Relaxed surfaces of SrGa2Al2 (I4/mmm)

Miller indices refer to the conventional cell with roughly a = 4.4 Å, c = 11.2 Å. A slab's termination, or an adsorbate's site, needn't be the most stable one. Unless it was free, the lattice is the bulk crystal's, which may come from another functional.

A (112) slab (12 Al, 12 Ga and 6 Sr atoms), relaxed in r2SCAN:
30
Lattice="6.171 0 0 0 6.3069 0 0 0 30.1026" pbc="T T F"
Ga 0 3.323 7.8
Sr 3.085 4.561 8.208
Al 1.679 1.442 8.34
Al 4.492 1.442 8.34
Ga 0 5.749 8.7
Ga 3.085 2.095 10.481
Al 1.495 0.057 10.945
Al 4.676 0.057 10.945
Sr 0 3.221 11.062
Ga 3.085 4.382 11.575
Ga 0 0.611 13.097
Sr 3.085 1.759 13.734
Al 1.588 4.92 13.694
Al 4.583 4.92 13.694
Ga 0 2.902 14.282
Ga 3.085 5.452 15.821
Sr 0 0.289 16.368
Al 1.498 3.435 16.409
Al 4.673 3.435 16.409
Ga 3.085 1.437 17.005
Ga 0 3.972 18.528
Sr 3.085 5.133 19.04
Al 1.591 1.991 19.158
Al 4.58 1.991 19.158
Ga 0 6.26 19.622
Ga 3.085 2.605 21.403
Al 1.406 0.606 21.763
Al 4.765 0.606 21.763
Sr 0 3.793 21.895
Ga 3.085 5.031 22.303

A (103) slab (12 Al, 12 Ga and 6 Sr atoms), relaxed in r2SCAN:
30
Lattice="4.3635 0 0 -2.1818 8.5497 0 0 0 30.8404" pbc="T T F"
Ga 0 7.487 7.73
Al 2.182 1.475 7.913
Sr 2.182 5.071 8.213
Ga 0 2.616 8.695
Al 2.182 8.519 9.108
Al 0 6.98 10.391
Ga 0 4.335 10.655
Sr 2.182 1.799 11.23
Ga 2.182 7.874 11.669
Al 2.182 5.269 11.868
Al 0 3.655 13.246
Ga 0 1.025 13.563
Sr 0 7.056 14.012
Ga 2.182 4.551 14.452
Al 2.182 1.939 14.736
Al 0 0.326 16.104
Ga 2.182 6.264 16.389
Sr 0 3.759 16.828
Ga 2.182 1.241 17.278
Al 0 7.16 17.594
Al 2.182 5.546 18.973
Ga 2.182 2.941 19.171
Sr 0 0.467 19.61
Ga 0 6.48 20.185
Al 0 3.836 20.45
Al 2.182 2.296 21.732
Ga 0 8.2 22.145
Sr 2.182 5.744 22.628
Al 0 0.79 22.928
Ga 0 3.328 23.11

A (110) slab (20 Al, 20 Ga and 10 Sr atoms), relaxed in r2SCAN:
50
Lattice="6.171 0 0 0 11.0012 0 0 0 30.8274" pbc="T T F"
Sr 3.085 5.501 7.852
Ga 0 4.256 8.043
Ga 0 6.745 8.043
Al 1.701 2.769 9.266
Al 4.47 2.769 9.266
Al 1.701 8.232 9.266
Al 4.47 8.232 9.266
Ga 0 1.269 10.542
Ga 0 9.732 10.542
Sr 3.085 0 10.653
Ga 3.085 4.253 10.977
Sr 0 5.501 11.019
Ga 3.085 6.748 10.977
Al 1.469 2.734 12.306
Al 4.702 2.734 12.306
Al 1.469 8.267 12.306
Al 4.702 8.267 12.306
Sr 0 0 13.771
Ga 3.085 1.272 13.752
Ga 3.085 9.729 13.752
Ga 0 4.229 13.996
Sr 3.085 5.501 13.983
Ga 0 6.773 13.996
Al 1.599 2.75 15.414
Al 4.572 2.75 15.414
Al 1.599 8.251 15.414
Al 4.572 8.251 15.414
Sr 3.085 0 16.845
Ga 0 1.272 16.832
Ga 0 9.729 16.832
Ga 3.085 4.229 17.076
Sr 0 5.501 17.056
Ga 3.085 6.772 17.076
Al 1.469 2.767 18.521
Al 4.702 2.767 18.521
Al 1.469 8.234 18.521
Al 4.702 8.234 18.521
Sr 0 0 19.809
Ga 3.085 1.248 19.851
Ga 3.085 9.754 19.851
Sr 3.085 5.501 20.175
Ga 0 4.231 20.286
Ga 0 6.77 20.286
Al 1.701 2.732 21.561
Al 4.47 2.732 21.561
Al 1.701 8.269 21.561
Al 4.47 8.269 21.561
Ga 0 1.244 22.785
Ga 0 9.757 22.785
Sr 3.085 0 22.975

A (001) slab (12 Al, 12 Ga and 6 Sr atoms), relaxed in r2SCAN:
30
Lattice="4.3635 0 0 0 8.727 0 0 0 31.9018" pbc="T T F"
Sr 0 8.72 7.733
Ga 2.182 2.145 8.762
Ga 2.182 6.572 8.762
Al 2.182 4.361 10.28
Al 0 2.193 10.354
Al 0 6.531 10.359
Al 2.182 8.718 10.457
Ga 0 4.36 11.871
Ga 0 8.725 11.954
Sr 2.182 2.19 13.117
Sr 2.182 6.532 13.129
Ga 0 4.355 14.426
Ga 0 0.007 14.475
Al 2.182 4.355 15.938
Al 0 6.534 15.939
Al 2.182 0.012 15.963
Al 0 2.19 15.964
Ga 2.182 6.539 17.427
Ga 2.182 2.19 17.476
Sr 0 0.013 18.773
Sr 0 4.355 18.784
Ga 2.182 6.548 19.948
Ga 2.182 2.185 20.03
Al 0 6.554 21.445
Al 2.182 0.014 21.543
Al 2.182 4.352 21.548
Al 0 2.185 21.622
Ga 0 4.4 23.14
Ga 0 8.7 23.14
Sr 2.182 6.552 24.169
